Relaxed structures from a DFT study of an O vacancy near the interface of amorphous Al2O3 on amorphous InGaZnO4

They can include metastable forms and reference structures, such as a clean host or a free molecule. Learned potentials proposed many of the starting structures, and made any amorphous part.

A periodic cell (Al52Ga20In20O157Zn20, charge +1, net moment 1 μB), relaxed in HSE06:
269
Lattice="11 0 0 0 11 0 0 0 25.6374" pbc="T T T"
O 7.574 9.471 0.22
O 0.258 9.912 0.226
Ga 8.305 3.755 0.304
In 2.586 3.955 0.497
Zn 6.917 0.237 0.646
O 5.695 7.201 0.635
Zn 3.54 0.555 0.663
In 9.405 9.076 1.037
Ga 5.688 5.317 1.058
O 8.989 5.321 1.086
In 10.961 6.133 1.145
In 3.577 7.524 1.051
O 1.391 7.717 1.113
O 5.842 3.229 1.167
O 3.837 5.402 1.294
O 3.066 2.209 1.647
O 9.084 2.675 1.608
Zn 10.993 2.887 1.614
O 3.339 9.829 1.595
O 0.399 0.956 1.726
Zn 1.461 9.653 1.809
O 0.931 4.468 2.182
O 5.831 0.291 2.335
O 9.664 7.536 2.505
O 8.81 10.566 2.477
Ga 5.811 2.114 2.558
O 6.382 5.567 2.847
Zn 8.453 5.799 2.934
Ga 10.375 0.289 3.08
O 4.299 7.709 3.056
Ga 2.851 2.015 3.442
Zn 8.864 2.853 3.511
O 0.419 9.723 3.486
In 4.271 9.884 3.469
O 1.067 6.696 3.697
O 7.161 2.077 3.819
O 4.607 2.671 3.879
Ga 10.762 7.97 3.925
Zn 4.993 4.679 3.957
Ga 1.357 4.858 3.971
In 7.381 10.912 4.106
O 2.923 0.36 4.188
Zn 2.886 7.102 4.223
In 6.026 7.328 4.249
O 9.336 4.537 4.261
O 1.645 3.002 4.369
O 6.029 9.385 4.414
O 10.127 1.447 4.489
O 3.219 5.175 4.582
O 7.908 6.883 4.96
Zn 1.601 10.161 5.034
O 2.958 8.81 5.101
Ga 5.734 2.419 5.477
O 6.177 4.229 5.519
O 8.75 10.078 5.485
Zn 0.149 2.954 5.675
O 10.633 8.111 5.718
O 6.596 0.891 5.926
O 0.877 4.914 5.909
In 8.269 4.998 5.94
O 5.078 6.829 6.094
In 2.81 4.062 6.406
In 9.792 0.525 6.478
In 8.657 8.217 6.497
O 4.177 2.358 6.593
Zn 0.279 6.554 6.707
O 0.853 10.729 6.752
In 3.879 8.284 6.877
Zn 2.773 0.948 7.033
O 9.772 2.583 7.056
O 1.533 2.542 7.191
O 4.176 10.386 7.23
Zn 5.664 5.36 7.309
O 9.383 6.315 7.355
O 1.737 7.705 7.616
In 6.417 10.81 7.628
O 7.075 8.804 7.733
O 7.458 4.391 7.763
Ga 0.863 9.327 7.974
O 8.467 0.408 8.144
O 4.035 4.499 8.069
In 8.101 2.532 8.523
Ga 4.443 2.671 8.554
O 6.103 1.84 8.681
O 10.178 9.076 8.691
In 0.237 3.008 8.791
Zn 8.553 5.499 8.996
O 4.203 8.309 8.972
O 3.355 1.131 9.072
Ga 3.921 10.222 9.098
O 5.973 6.091 9.225
O 2.04 9.746 9.433
Zn 2.276 7.527 9.543
In 6.293 8.118 9.53
O 10.991 1.091 9.559
O 9.44 3.78 9.652
O 5.729 10.312 9.739
O 1.646 3.899 10.015
In 9.4 10.905 9.979
Zn 1.705 0.541 10.118
Ga 4.708 5.222 10.212
O 8.331 7.058 10.217
Ga 10 7.899 10.157
O 4.509 3.38 10.378
O 0.5 6.905 10.393
Zn 6.158 1.13 10.576
O 8.099 1.456 10.598
O 3.29 6.394 10.714
Ga 2.85 3.04 11.188
O 9.745 9.359 11.319
In 1.097 5.28 11.599
O 2.206 1.416 11.724
In 9.188 2.796 11.759
O 5.513 5.787 11.982
Zn 7.609 6.242 11.966
Ga 4.327 7.205 12.043
O 5.623 8.542 12.079
O 5.249 1.147 12.261
O 10.952 3.624 12.294
O 8.151 4.497 12.418
O 2.809 4.296 12.507
Zn 4.871 10.322 12.638
O 10.139 1.045 12.803
Ga 0.948 1.3 13.057
Ga 9.759 8.964 13.116
O 8.219 7.8 13.163
O 3.238 7.503 13.43
O 0.519 8.316 13.447
Ga 2.258 9.172 13.397
Zn 4.358 4.705 13.463
O 0.49 5.634 13.61
Ga 5.979 1.957 13.715
O 7.817 2.15 13.773
Ga 6.64 8.454 13.806
O 5.897 3.763 14.025
O 1.546 10.799 13.97
Al 0.05 3.999 14.091
Al 7.757 4.041 14.073
O 6.254 10.21 14.145
O 1.021 2.542 14.352
Al 0.602 6.987 14.638
O 9.46 9.93 14.619
In 9.328 1.054 14.815
O 9.426 3.805 14.865
O 7.449 5.588 15.027
O 5.71 7.622 15.245
O 3.098 9.239 15.153
O 4.13 5.718 15.269
Al 3.64 7.525 15.338
O 5.331 1.446 15.413
O 10.178 7.243 15.62
O 1.976 6.773 15.67
Al 1.956 10.458 15.73
O 3.09 3.429 15.833
Al 5.819 5.712 15.831
Al 6.201 10.941 15.754
Al 1.411 2.546 16.099
O 0.672 4.292 16.06
Al 2.44 5.064 16.076
Al 8.613 6.496 16.069
Al 9.818 8.98 16.083
O 7.847 0.318 16.262
O 2.262 1.034 16.34
Al 4.599 2.769 16.432
O 8.169 8.254 16.368
O 0.451 9.685 16.394
O 10.533 1.89 16.468
Al 9.799 3.575 16.68
O 5.735 4.127 16.772
O 5.519 9.746 16.831
Al 6.507 8.224 16.965
O 8.914 5.149 17.198
O 8.061 2.82 17.256
O 3.934 7.66 17.293
O 6.651 6.399 17.365
Al 7.269 4.335 17.631
O 2.709 10.17 17.687
Al 7.902 1.17 17.808
O 2.5 5.238 17.843
Al 4.165 9.306 17.861
O 4.292 1.962 17.952
O 1.533 2.61 18.069
Al 0.965 9.596 18.109
Al 2.63 1.081 18.169
Al 2.72 6.885 18.359
O 10.314 3.529 18.498
O 6.477 0.544 18.649
O 1.363 7.959 18.569
O 10.178 9.108 18.575
Al 10.887 1.811 18.661
Al 1.147 4.327 18.65
O 6.728 8.492 18.736
O 0.87 0.228 18.838
O 9.328 0.836 18.777
O 0.109 5.762 18.897
Al 9.451 5.059 19.22
Al 7.198 6.782 19.167
O 7.454 4.758 19.337
O 8.935 6.841 19.331
Al 10.682 7.449 19.288
Al 5.114 1.519 19.486
O 4.536 9.351 19.634
Al 9.472 10.319 19.668
Al 6.368 9.973 19.804
O 3.335 0.891 19.892
O 3.46 6.745 19.954
O 1.877 4.265 20.348
O 5.943 6.394 20.365
O 0.453 1.935 20.453
O 5.985 2.811 20.463
O 7.983 10.186 20.509
Al 0.965 0.216 20.729
Al 4.844 7.773 20.748
Al 6.144 4.63 20.803
O 2.05 9.769 20.848
O 5.562 0.36 20.883
O 9.766 4.715 20.945
O 0.098 7.485 21.01
Al 3.743 10.471 20.953
Al 2.949 5.488 21.074
O 10.435 10.39 21.092
Al 1.302 3.019 21.48
O 6.193 8.798 21.454
O 4.371 4.578 21.648
Al 6.597 1.67 21.822
Al 0.054 5.79 21.814
Al 1.651 8.185 21.775
O 3.608 8.267 22.001
Al 7.585 9.63 22.137
O 1.821 6.3 22.157
O 8.259 2.356 22.251
O 7.182 4.862 22.308
Al 8.868 4.211 22.395
O 0.99 0.482 22.537
O 2.685 2.466 22.506
O 0.441 3.997 22.636
O 3.856 10.946 22.755
Al 4.14 3.37 22.921
Al 10.599 10.252 22.876
O 6.986 0.116 23.003
O 9.052 9.085 22.986
O 5.602 2.396 23.129
O 9.778 5.946 23.084
Al 2.459 0.863 23.307
O 0.757 8.869 23.272
O 5.033 6.471 23.594
Al 4.146 7.935 23.626
Al 6.576 5.772 23.711
Al 5.344 10.853 23.724
Al 9.279 7.47 23.754
Al 8.7 1.736 23.865
O 9.986 0.537 24.18
O 9.315 3.55 24.2
O 7.582 7.174 24.185
O 5.363 9.147 24.237
Al 0.102 3.931 24.326
O 4.061 3.482 24.686
O 2.829 8.067 24.758
O 2.135 0.533 24.962
Al 5.714 2.652 25.019
Al 1.038 8.401 25.003
O 6.694 4.625 25.103
O 5.194 0.819 25.221
O 7.502 1.967 25.174
O 1.005 5.127 25.22
O 10.269 7.663 25.217
Al 6.553 8.229 25.18
O 0.571 2.567 25.33
Al 0.428 0.743 25.49

A periodic cell (Al52Ga20In20O157Zn20), relaxed in HSE06:
269
Lattice="11 0 0 0 11 0 0 0 25.6374" pbc="T T T"
O 7.58 9.465 0.219
O 0.266 9.908 0.232
Ga 8.307 3.75 0.306
In 2.588 3.95 0.491
Zn 6.911 0.227 0.645
O 5.706 7.195 0.641
Zn 3.548 0.546 0.669
In 9.409 9.07 1.045
Ga 5.692 5.31 1.066
O 8.99 5.318 1.085
In 10.961 6.131 1.149
In 3.585 7.519 1.052
O 1.396 7.709 1.11
O 5.845 3.221 1.171
O 3.84 5.399 1.281
O 3.066 2.207 1.639
O 9.084 2.674 1.612
Zn 10.992 2.882 1.618
O 3.345 9.809 1.582
O 0.397 0.953 1.728
Zn 1.468 9.639 1.819
O 0.93 4.464 2.18
O 5.817 0.28 2.319
O 9.663 7.526 2.513
O 8.817 10.552 2.488
Ga 5.818 2.1 2.562
O 6.387 5.559 2.854
Zn 8.453 5.787 2.939
Ga 10.382 0.281 3.087
O 4.308 7.696 3.059
Ga 2.853 2.011 3.436
Zn 8.861 2.843 3.52
O 0.42 9.712 3.488
In 4.28 9.871 3.461
O 1.073 6.698 3.691
O 7.17 2.042 3.814
O 4.61 2.655 3.878
Ga 10.757 7.96 3.94
Zn 5.008 4.664 3.979
Ga 1.362 4.857 3.965
O 2.914 0.339 4.138
In 7.394 10.897 4.129
Zn 2.894 7.096 4.236
O 9.319 4.531 4.267
In 6.03 7.32 4.273
O 1.645 2.994 4.362
O 6.038 9.376 4.403
O 10.124 1.438 4.491
O 3.223 5.165 4.565
O 7.906 6.886 4.999
Zn 1.617 10.155 5.032
O 2.974 8.806 5.103
Ga 5.712 2.393 5.497
O 6.182 4.194 5.526
O 8.752 10.066 5.516
Zn 0.131 2.958 5.672
O 10.631 8.099 5.73
O 6.576 0.863 5.93
O 0.872 4.909 5.887
In 8.257 4.993 5.956
O 5.067 6.82 6.107
In 2.799 4.039 6.385
In 9.793 0.525 6.497
O 4.145 2.32 6.58
In 8.666 8.214 6.567
Zn 0.287 6.541 6.718
O 0.854 10.723 6.739
In 3.875 8.279 6.902
O 9.74 2.589 7.041
Zn 2.734 0.938 7.074
O 1.499 2.539 7.183
O 4.152 10.381 7.244
Zn 5.649 5.382 7.368
O 9.4 6.291 7.366
O 1.746 7.693 7.609
In 6.404 10.792 7.648
O 7.438 4.415 7.784
O 7.066 8.783 7.8
O 4.013 4.48 8.019
Ga 0.852 9.308 7.954
O 8.455 0.407 8.15
In 8.083 2.539 8.521
Ga 4.43 2.681 8.547
O 10.156 9.046 8.639
O 6.09 1.85 8.664
In 0.237 3.007 8.805
Zn 8.558 5.498 9.014
O 4.187 8.318 8.996
O 3.33 1.144 9.084
Ga 3.902 10.229 9.118
O 5.937 6.101 9.272
O 2.01 9.746 9.41
O 10.985 1.07 9.52
O 9.437 3.772 9.642
Zn 2.292 7.547 9.564
In 6.267 8.134 9.641
O 5.71 10.344 9.728
O 1.658 3.891 10.01
In 9.379 10.921 9.989
Zn 1.679 0.511 10.149
Ga 10.005 7.894 10.134
O 8.349 7.039 10.229
Ga 4.732 5.227 10.324
O 4.51 3.387 10.363
O 0.509 6.906 10.365
Zn 6.145 1.136 10.581
O 8.087 1.477 10.594
O 3.277 6.399 10.759
Ga 2.859 3.02 11.181
O 9.752 9.363 11.285
In 1.163 5.309 11.593
O 2.171 1.421 11.727
In 9.181 2.824 11.754
O 5.711 8.476 11.945
O 5.495 5.776 12.041
Zn 7.615 6.266 11.995
Ga 4.323 7.237 12.087
O 5.231 1.164 12.246
O 10.926 3.701 12.269
O 8.115 4.499 12.414
O 2.837 4.266 12.499
Zn 4.572 10.37 12.579
O 10.13 1.092 12.783
Ga 0.941 1.301 13.086
Ga 9.819 8.95 13.087
O 8.238 7.82 13.162
Ga 2.426 9.305 13.287
O 0.589 8.353 13.375
Zn 4.341 4.725 13.508
O 3.255 7.435 13.494
O 0.598 5.642 13.62
Ga 5.966 1.946 13.7
Ga 6.623 8.505 13.72
O 7.81 2.158 13.784
O 5.883 3.751 14.041
O 1.449 10.804 14.006
Al 0.05 4.035 14.057
Al 7.737 4.037 14.073
O 6.193 10.232 14.085
O 1.023 2.589 14.339
Al 0.695 7.049 14.576
O 9.461 9.936 14.574
In 9.319 1.052 14.798
O 9.435 3.855 14.847
O 7.446 5.582 15.03
O 5.743 7.638 15.22
O 3.075 9.25 15.165
O 4.13 5.719 15.317
Al 3.629 7.537 15.331
O 5.319 1.447 15.408
O 10.207 7.251 15.506
O 1.973 6.785 15.721
Al 1.905 10.448 15.706
Al 6.181 10.931 15.704
O 3.082 3.429 15.842
Al 5.822 5.735 15.841
Al 8.668 6.483 16
Al 9.827 8.965 16.009
Al 1.403 2.546 16.092
O 0.666 4.289 16.117
Al 2.438 5.072 16.093
O 7.829 0.311 16.236
O 2.232 1.019 16.343
O 10.523 1.894 16.439
Al 4.604 2.777 16.424
O 8.218 8.223 16.383
O 0.421 9.673 16.422
Al 9.821 3.593 16.663
O 5.742 4.13 16.776
O 5.534 9.749 16.822
Al 6.534 8.229 16.94
O 8.071 2.828 17.232
O 8.927 5.17 17.185
O 3.943 7.669 17.294
O 6.63 6.408 17.378
Al 7.283 4.348 17.611
O 2.704 10.173 17.722
Al 7.901 1.173 17.777
Al 4.169 9.317 17.841
O 4.287 1.96 17.944
O 2.513 5.235 17.862
O 1.525 2.601 18.078
Al 0.958 9.591 18.13
Al 2.624 1.073 18.162
Al 2.727 6.892 18.348
O 10.306 3.529 18.499
O 6.484 0.558 18.648
Al 1.142 4.328 18.635
O 1.367 7.952 18.586
O 10.198 9.107 18.648
Al 10.884 1.815 18.672
O 6.752 8.51 18.723
O 9.322 0.84 18.764
O 0.857 0.229 18.856
O 0.107 5.761 18.912
Al 7.204 6.796 19.149
Al 9.45 5.058 19.226
O 7.464 4.75 19.327
Al 10.683 7.449 19.309
O 8.936 6.836 19.357
Al 5.115 1.525 19.476
O 4.547 9.357 19.627
Al 9.475 10.336 19.68
Al 6.377 9.983 19.788
O 3.335 0.899 19.895
O 3.469 6.75 19.95
O 1.878 4.265 20.345
O 5.955 6.399 20.357
O 0.446 1.939 20.468
O 5.985 2.815 20.461
O 7.982 10.204 20.515
Al 0.963 0.22 20.739
Al 4.85 7.779 20.735
Al 6.156 4.635 20.788
O 5.563 0.365 20.88
O 2.051 9.772 20.858
Al 3.747 10.476 20.943
O 9.771 4.706 20.953
O 0.101 7.48 21.032
Al 2.955 5.489 21.061
O 10.425 10.415 21.115
Al 1.31 3.022 21.479
O 6.198 8.797 21.455
O 4.378 4.583 21.642
Al 6.597 1.67 21.814
Al 0.063 5.782 21.819
Al 1.659 8.182 21.778
O 3.616 8.262 22
Al 7.588 9.629 22.133
O 1.834 6.295 22.158
O 8.259 2.352 22.251
O 7.186 4.861 22.306
Al 8.869 4.205 22.395
O 2.695 2.466 22.504
O 0.998 0.482 22.55
O 0.455 3.997 22.642
O 3.862 10.942 22.754
Al 4.148 3.373 22.914
Al 10.603 10.252 22.886
O 6.99 0.115 23.006
O 9.052 9.081 22.991
O 5.609 2.398 23.127
O 9.787 5.938 23.093
Al 2.469 0.864 23.31
O 0.762 8.868 23.279
O 5.038 6.465 23.606
Al 4.151 7.928 23.624
Al 6.581 5.765 23.712
Al 5.348 10.845 23.72
Al 9.284 7.466 23.754
Al 8.697 1.728 23.865
O 9.987 0.533 24.188
O 9.316 3.543 24.2
O 7.588 7.165 24.187
O 5.368 9.141 24.239
Al 0.102 3.929 24.328
O 4.065 3.48 24.681
O 2.835 8.06 24.756
O 2.143 0.534 24.966
Al 5.716 2.649 25.019
Al 1.044 8.397 25.007
O 6.697 4.617 25.104
O 5.194 0.815 25.214
O 7.503 1.962 25.176
O 1.005 5.125 25.223
O 10.27 7.662 25.221
Al 6.559 8.221 25.181
O 0.573 2.565 25.332
Al 0.435 0.74 25.494

A periodic cell (Al52Ga20In20O157Zn20), relaxed in HSE06:
269
Lattice="11 0 0 0 11 0 0 0 25.6374" pbc="T T T"
O 7.591 9.472 0.237
O 0.267 9.913 0.248
Ga 8.297 3.735 0.315
In 2.593 3.949 0.507
Zn 6.875 0.225 0.616
O 5.711 7.193 0.629
Zn 3.581 0.527 0.677
Ga 5.702 5.313 1.077
O 9.005 5.302 1.072
In 10.971 6.125 1.139
In 3.594 7.522 1.057
O 1.401 7.703 1.103
In 9.416 9.07 1.082
O 5.876 3.224 1.178
O 3.849 5.402 1.292
O 3.088 2.2 1.631
O 9.068 2.66 1.628
Zn 10.974 2.878 1.631
O 3.352 9.775 1.569
O 0.4 0.954 1.753
Zn 1.48 9.627 1.825
O 5.716 0.282 2.222
O 0.936 4.451 2.172
O 9.69 7.497 2.519
Ga 5.817 2.071 2.552
O 8.856 10.507 2.58
O 6.417 5.561 2.859
Zn 8.477 5.748 2.931
Ga 10.424 0.27 3.138
O 4.371 7.697 3.061
Ga 2.886 1.988 3.426
In 4.343 9.872 3.428
Zn 8.85 2.79 3.544
O 0.453 9.686 3.499
O 1.13 6.681 3.676
O 7.163 1.952 3.814
O 4.637 2.64 3.883
Ga 10.799 7.922 3.941
Zn 5.05 4.654 3.994
Ga 1.39 4.837 3.952
O 2.952 0.314 4.123
Zn 2.953 7.079 4.231
O 1.673 2.966 4.346
O 9.306 4.491 4.261
In 6.096 7.334 4.286
In 7.518 10.877 4.271
O 6.11 9.399 4.376
O 10.116 1.408 4.545
O 3.25 5.141 4.555
O 7.953 6.894 5.048
Zn 1.669 10.114 5.02
O 3.037 8.784 5.105
Ga 5.749 2.351 5.499
O 6.221 4.152 5.522
Zn 0.13 2.885 5.637
O 10.692 8.048 5.727
O 8.821 10.069 5.701
O 0.873 4.853 5.856
O 6.676 0.879 6.024
In 8.276 4.983 5.962
O 5.112 6.785 6.093
In 2.808 3.985 6.341
O 4.159 2.271 6.554
In 9.874 0.477 6.742
Zn 0.33 6.483 6.709
In 8.763 8.184 6.675
O 0.935 10.673 6.746
In 3.934 8.242 6.904
Zn 2.763 0.878 7.042
O 9.751 2.568 7.083
O 1.513 2.497 7.16
O 4.207 10.341 7.248
Zn 5.662 5.353 7.368
O 9.45 6.209 7.374
O 1.827 7.606 7.588
In 6.486 10.766 7.725
O 7.443 4.398 7.794
O 7.08 8.741 7.833
Ga 0.902 9.208 7.905
O 4.013 4.445 7.985
O 8.495 0.388 8.375
In 8.058 2.527 8.544
Ga 4.42 2.65 8.51
O 10.197 8.858 8.479
O 6.071 1.831 8.665
In 0.234 3.017 8.755
Zn 8.549 5.494 9.02
O 4.212 8.273 9.012
O 3.336 1.107 9.068
Ga 3.919 10.176 9.104
O 5.947 6.067 9.283
O 10.989 1.032 9.372
O 2.02 9.698 9.382
Zn 2.314 7.492 9.555
O 9.451 3.779 9.652
In 6.292 8.112 9.673
O 5.697 10.337 9.767
Zn 1.668 0.506 10.027
O 1.624 3.866 10.023
Ga 10.014 7.899 10.072
O 8.362 7.031 10.233
O 4.481 3.355 10.337
Ga 4.741 5.186 10.312
In 9.419 0.178 10.383
O 0.518 6.902 10.376
Zn 6.062 1.143 10.594
O 7.949 1.652 10.667
O 3.273 6.339 10.769
Ga 2.846 3.018 11.166
O 9.762 9.343 11.247
In 1.152 5.3 11.599
O 2.215 1.357 11.693
In 9.144 2.985 11.718
O 5.813 8.301 11.909
Zn 7.588 6.36 12.029
O 5.455 5.658 12.06
Ga 4.359 7.168 12.082
O 5.122 1.252 12.264
O 10.95 3.651 12.306
Zn 3.828 10.878 12.318
O 10.122 1.003 12.357
O 2.787 4.194 12.549
O 8.122 4.601 12.473
Ga 0.845 1.281 12.964
Ga 9.794 8.963 13.06
O 8.229 7.888 13.205
Ga 2.326 9.251 13.275
O 3.263 7.513 13.437
O 0.558 8.343 13.375
Zn 4.37 4.604 13.485
O 0.523 5.647 13.597
Ga 6.03 1.82 13.729
Ga 6.581 8.634 13.67
O 7.881 2.131 13.76
O 1.386 10.828 13.961
O 5.913 3.653 14.056
Al 0.026 4.031 14.101
Al 7.713 4.048 14.094
O 6.395 10.357 14.139
O 0.799 2.438 14.349
O 9.518 10.02 14.538
Al 0.645 7.036 14.576
In 9.312 1.085 14.876
O 9.393 3.849 14.878
O 7.413 5.606 15.03
O 3.015 9.269 15.129
O 5.707 7.694 15.197
O 4.121 5.732 15.256
Al 3.623 7.567 15.291
O 5.36 1.448 15.46
O 10.177 7.286 15.51
O 1.968 6.787 15.663
Al 1.858 10.476 15.664
O 3.068 3.418 15.775
Al 5.794 5.786 15.826
Al 6.238 10.948 15.768
O 0.672 4.29 15.994
Al 2.444 5.077 16.039
Al 8.628 6.527 15.997
Al 9.803 9.014 15.983
Al 1.376 2.543 16.072
O 7.884 0.324 16.32
O 2.21 1.028 16.326
Al 4.602 2.797 16.407
O 8.196 8.278 16.364
O 0.393 9.711 16.418
O 10.49 1.917 16.512
Al 9.767 3.613 16.688
O 5.706 4.179 16.772
O 5.514 9.77 16.829
Al 6.515 8.261 16.93
O 8.912 5.208 17.178
O 8.037 2.87 17.255
O 3.92 7.686 17.268
O 6.628 6.444 17.361
Al 7.25 4.404 17.607
O 2.693 10.198 17.721
Al 7.896 1.222 17.836
O 2.483 5.247 17.813
Al 4.148 9.329 17.841
O 4.265 2.001 17.937
O 1.516 2.636 18.049
Al 0.949 9.622 18.123
Al 2.612 1.094 18.15
Al 2.708 6.901 18.325
O 10.305 3.572 18.493
O 6.461 0.586 18.648
O 1.355 7.974 18.557
Al 10.877 1.846 18.664
Al 1.146 4.35 18.655
O 6.738 8.535 18.717
O 10.199 9.145 18.664
O 0.85 0.262 18.847
O 9.31 0.895 18.822
O 0.111 5.788 18.918
Al 9.445 5.095 19.229
Al 7.199 6.83 19.154
O 7.455 4.795 19.322
O 8.934 6.87 19.349
Al 10.683 7.482 19.308
Al 5.095 1.558 19.472
O 4.532 9.376 19.624
Al 9.471 10.368 19.695
Al 6.361 10.005 19.79
O 3.321 0.927 19.886
O 3.456 6.762 19.926
O 1.89 4.279 20.343
O 5.986 2.842 20.449
O 5.944 6.426 20.353
O 0.455 1.972 20.457
O 7.971 10.219 20.509
Al 0.96 0.249 20.738
Al 4.835 7.8 20.729
Al 6.15 4.662 20.792
O 5.548 0.393 20.875
O 2.043 9.793 20.852
Al 3.735 10.506 20.934
O 9.767 4.732 20.95
O 0.099 7.507 21.03
Al 2.954 5.515 21.059
O 10.42 10.449 21.126
O 6.184 8.823 21.448
Al 1.317 3.04 21.486
O 4.374 4.606 21.638
Al 6.595 1.696 21.81
Al 0.056 5.806 21.822
Al 1.654 8.205 21.783
O 3.605 8.264 21.997
Al 7.585 9.643 22.13
O 8.262 2.367 22.245
O 1.825 6.311 22.153
O 7.188 4.882 22.302
Al 8.871 4.222 22.398
O 1.002 0.512 22.548
O 2.699 2.488 22.514
O 0.448 4.01 22.64
O 3.852 10.952 22.743
Al 4.15 3.404 22.921
Al 10.604 10.276 22.895
O 6.983 0.13 22.991
O 9.048 9.096 22.987
O 5.616 2.438 23.116
O 9.782 5.959 23.091
Al 2.471 0.882 23.322
O 0.762 8.891 23.283
O 5.038 6.47 23.591
Al 4.152 7.933 23.623
Al 6.582 5.776 23.716
Al 5.343 10.848 23.698
Al 9.282 7.485 23.76
Al 8.706 1.742 23.86
O 9.99 0.542 24.191
O 9.319 3.55 24.197
O 7.587 7.179 24.189
O 5.374 9.148 24.235
Al 0.106 3.924 24.332
O 4.07 3.5 24.687
O 2.836 8.064 24.752
O 2.15 0.538 24.977
Al 5.722 2.668 25.012
Al 1.046 8.406 25.011
O 6.696 4.621 25.1
O 5.188 0.834 25.172
O 7.505 1.967 25.166
O 1.017 5.121 25.216
O 10.27 7.675 25.226
Al 6.566 8.234 25.187
O 0.564 2.562 25.344
Al 0.444 0.741 25.516
